Relaxed point defects in MgCdTe2 (I-42d)

Each is one defect in a periodic cell, named by the atoms that it adds and removes. Nearby atoms may have rearranged, and its site needn't be the most stable one. Unless it was free, the lattice is the bulk crystal's, which may come from another functional.

Mg in place of one Te atom (Cd12Mg13Te23, charge +4), relaxed in r2SCAN+rVV10:
48
Lattice="3.2357 -9.7072 -6.4884 3.2357 9.7072 -6.4884 9.7072 -3.2357 6.4884" pbc="T T T"
Mg 6.374 -3.208 -9.86
Mg 5.975 3.679 -9.379
Cd 9.924 -0.571 -9.098
Te 4.65 -4.709 -8.239
Te 4.798 1.637 -8.082
Te 7.861 -1.843 -7.927
Cd 6.71 -5.998 -7.112
Cd 12.8 -0.003 -6.502
Mg 9.599 3.237 -6.484
Mg 9.606 -3.387 -6.37
Mg 3.234 -3.186 -6.383
Cd 6.41 0.066 -6.395
Cd 6.286 6.47 -6.447
Mg 8.258 -8.108 -4.925
Te 14.449 -4.815 -4.859
Te 11.151 -1.608 -4.93
Te 7.99 -5.121 -4.767
Te 4.79 -1.584 -4.798
Te 8.1 1.624 -4.835
Te 4.75 4.81 -4.811
Cd 12.856 -3.088 -3.296
Cd 12.784 3.251 -3.287
Cd 6.334 -3.261 -3.222
Mg 3.149 -0.005 -3.224
Mg 9.709 0.042 -3.249
Cd 6.484 3.248 -3.235
Mg 9.968 -6.351 -3.067
Te 8.009 -7.981 -1.776
Te 8.226 -1.784 -1.778
Te 11.146 -11.284 -1.713
Te 1.541 -1.604 -1.662
Te 11.273 1.59 -1.587
Te 8.005 4.977 -1.648
Te 4.766 -4.835 -1.546
Te 11.446 -4.774 -1.519
Te 4.868 1.486 -1.513
Mg 12.433 6.119 -0.435
Mg 6.74 -0.239 -0.196
Cd 9.629 3.294 -0.093
Mg 12.878 -0.009 0.015
Cd 9.697 -3.291 0.104
Te 11.209 -8.041 1.526
Te 4.741 -1.402 1.52
Te 7.913 -4.83 1.601
Te 11.334 -1.614 1.646
Te 7.939 1.61 1.565
Mg 6.333 -3.168 3.137
Cd 9.636 -0.074 3.187
